Relaxed surfaces of Sc2Te3 (Fddd)

Miller indices refer to the conventional cell with roughly a = 11.7 Å, b = 8.3 Å, c = 24.8 Å. A slab's termination, or an adsorbate's site, needn't be the most stable one. Unless it was free, the lattice is the bulk crystal's, which may come from another functional.

A (001) slab (8 Sc and 12 Te atoms), relaxed in r2SCAN:
20
Lattice="7.1961 0 0 -2.3839 6.7898 0 0 0 25.2154" pbc="T T F"
Te 1.355 1.585 7.342
Te 3.457 5.205 7.342
Sc 3.598 0 7.885
Sc 0 0 9.368
Sc 2.406 3.395 9.39
Te 4.865 1.762 9.616
Te -0.053 5.028 9.616
Te 1.226 1.696 11.502
Te 3.587 5.094 11.502
Sc 3.598 0 11.685
Sc 2.406 3.395 13.53
Te 4.779 1.699 13.713
Te 0.034 5.091 13.713
Te 1.139 1.633 15.599
Te 3.673 5.157 15.599
Sc 3.598 0 15.826
Sc -1.192 3.395 15.848
Sc 2.406 3.395 17.33
Te 4.649 1.81 17.873
Te 0.163 4.979 17.873

A (100) slab (16 Sc and 24 Te atoms), relaxed in r2SCAN:
40
Lattice="8.3221 0 0 -4.1611 12.4254 0 0 0 23.7342" pbc="T T F"
Te 6.351 4.22 7.079
Te -2.19 8.206 7.079
Te 1.987 0.026 7.385
Te 2.002 4.237 7.434
Te 2.159 8.188 7.434
Te 2.174 12.4 7.385
Sc -0.054 2.062 7.658
Sc 4.281 6.147 7.693
Sc -0.12 6.279 7.693
Sc 4.215 10.364 7.658
Sc 2.101 0.012 10.243
Sc 2.06 12.413 10.243
Te 4.149 2.066 10.396
Sc 2.089 4.161 10.397
Sc 2.072 8.265 10.397
Te 0.012 10.36 10.396
Te 0.007 2.07 10.465
Te -0.002 6.214 10.498
Te 4.163 6.212 10.498
Te 4.154 10.355 10.465
Te 2.078 0.001 13.236
Te 6.244 -0.001 13.236
Sc 4.153 2.052 13.338
Te 2.092 4.147 13.338
Te 6.234 4.143 13.269
Te -2.073 8.283 13.269
Te 2.069 8.278 13.338
Sc 0.008 10.374 13.338
Sc 0.02 6.225 13.491
Sc 4.141 6.201 13.491
Sc 1.96 0.066 16.041
Sc 2.201 12.36 16.041
Sc 6.295 4.151 16.076
Sc -2.134 8.275 16.076
Te 4.24 1.975 16.3
Te -0.094 6.238 16.35
Te 4.255 6.187 16.35
Te -0.079 10.45 16.3
Te -0.11 1.993 16.655
Te 4.271 10.432 16.655

A (013) slab (32 Sc and 48 Te atoms), relaxed in r2SCAN:
80
Lattice="11.7421 0 0 0 17.6131 0 0 0 23.76" pbc="T T F"
Te 5.909 1.523 7.143
Te 8.696 4.39 7.056
Te 2.897 10.33 7.143
Te 0.11 13.197 7.056
Te 0.043 1.363 7.388
Te 5.924 7.326 7.426
Te 11.69 7.484 7.443
Te 8.763 10.169 7.388
Te 2.882 16.132 7.426
Te 8.858 16.291 7.443
Te 3.028 4.3 7.45
Te 5.779 13.107 7.45
Sc 3.078 1.49 7.685
Sc 8.756 1.554 7.682
Sc 5.898 4.318 7.659
Sc 8.852 7.233 7.703
Sc 5.729 10.296 7.685
Sc 0.051 10.361 7.682
Sc 2.908 13.124 7.659
Sc 11.696 16.04 7.703
Sc 0.018 1.465 10.32
Sc 0.031 7.32 10.324
Sc 8.789 10.272 10.32
Sc 8.776 16.127 10.324
Sc 2.929 4.437 10.358
Te 2.946 7.344 10.418
Sc 5.844 7.32 10.354
Sc 5.878 13.244 10.358
Sc 2.962 16.127 10.354
Te 5.86 16.151 10.418
Te 2.943 1.444 10.484
Te 8.83 1.46 10.478
Te 0.016 4.388 10.457
Te 5.876 4.418 10.485
Te 8.801 7.332 10.507
Te 5.863 10.25 10.484
Te 11.718 10.267 10.478
Te 2.931 13.225 10.485
Te 8.79 13.194 10.457
Te 0.006 16.138 10.507
Te 11.718 1.448 13.282
Te 5.863 1.465 13.276
Te 2.946 4.37 13.342
Te 8.801 4.383 13.253
Te 0.016 7.327 13.303
Te 5.876 7.297 13.275
Te 2.943 10.271 13.276
Te 8.83 10.254 13.282
Te 0.006 13.189 13.253
Te 5.86 13.177 13.342
Te 2.931 16.103 13.275
Te 8.79 16.134 13.303
Sc 8.789 1.443 13.44
Sc 0.031 4.395 13.436
Sc 5.844 4.394 13.406
Sc 2.929 7.278 13.402
Sc 0.018 10.25 13.44
Sc 2.962 13.201 13.406
Sc 8.776 13.201 13.436
Sc 5.878 16.084 13.402
Sc 0.051 1.354 16.078
Sc 5.729 1.418 16.075
Sc 8.852 4.482 16.057
Sc 5.898 7.397 16.101
Sc 3.078 10.225 16.075
Sc 8.756 10.161 16.078
Sc 11.696 13.288 16.057
Sc 2.908 16.204 16.101
Te 11.69 4.231 16.317
Te 5.924 4.389 16.334
Te 3.028 7.415 16.31
Te 8.858 13.037 16.317
Te 2.882 13.196 16.334
Te 5.779 16.221 16.31
Te 8.763 1.546 16.372
Te 0.043 10.352 16.372
Te 2.897 1.385 16.617
Te 5.909 10.192 16.617
Te 8.696 7.325 16.704
Te 0.11 16.131 16.704

A (012) slab (24 Sc and 36 Te atoms), relaxed in r2SCAN:
60
Lattice="11.7421 0 0 5.871 14.9549 0 0 0 24.7477" pbc="T T F"
Te 14.366 10.454 6.906
Te 9.013 10.743 7.398
Sc 11.798 10.311 7.804
Te 11.681 7.586 7.982
Te 5.893 7.947 8.017
Sc 14.602 8.03 8.221
Sc 8.867 8.052 8.315
Te 6.01 2.261 8.674
Te 8.72 5.149 8.698
Te 2.993 5.181 8.661
Sc 5.812 5.17 8.944
Te 11.652 2.281 9.254
Sc 8.793 2.276 9.377
Te 14.662 14.405 9.369
Te 8.795 14.47 9.685
Sc 11.825 14.652 9.836
Sc 5.761 14.506 9.98
Sc 8.83 11.628 10.198
Te 5.901 11.579 10.315
Te 11.774 11.742 10.279
Sc 5.87 8.676 10.871
Te 8.788 8.668 11.047
Te 14.69 8.657 10.989
Sc 2.9 5.781 11.482
Sc 8.804 5.79 11.571
Te 11.708 5.777 11.617
Te 5.862 5.818 11.675
Te 2.933 2.902 12.011
Te 8.774 2.896 12.146
Sc 11.737 2.921 12.094
Te 5.904 0.047 12.601
Sc 2.94 0.021 12.653
Te 11.744 0.041 12.737
Te 8.841 12.12 13.131
Te 14.687 12.08 13.073
Sc 11.744 12.108 13.177
Sc 5.907 12.116 13.266
Te 11.76 9.23 13.7
Te 5.859 9.24 13.759
Sc 14.679 9.222 13.876
Te 2.905 6.318 14.433
Te 8.775 6.155 14.469
Sc 11.718 6.27 14.549
Sc 3.046 3.391 14.768
Sc 8.724 3.245 14.912
Te 11.753 3.428 15.063
Sc 5.884 0.667 15.371
Te 5.887 3.492 15.378
Te 3.026 0.661 15.493
Sc 14.736 12.727 15.804
Te 11.829 12.748 16.05
Te 8.668 0.682 16.074
Te 5.813 12.716 16.086
Sc 11.681 9.845 16.433
Sc 5.947 9.868 16.527
Te 14.656 9.95 16.73
Te 8.868 10.312 16.766
Sc 8.751 7.586 16.944
Te 11.536 7.154 17.35
Te 6.183 7.444 17.842
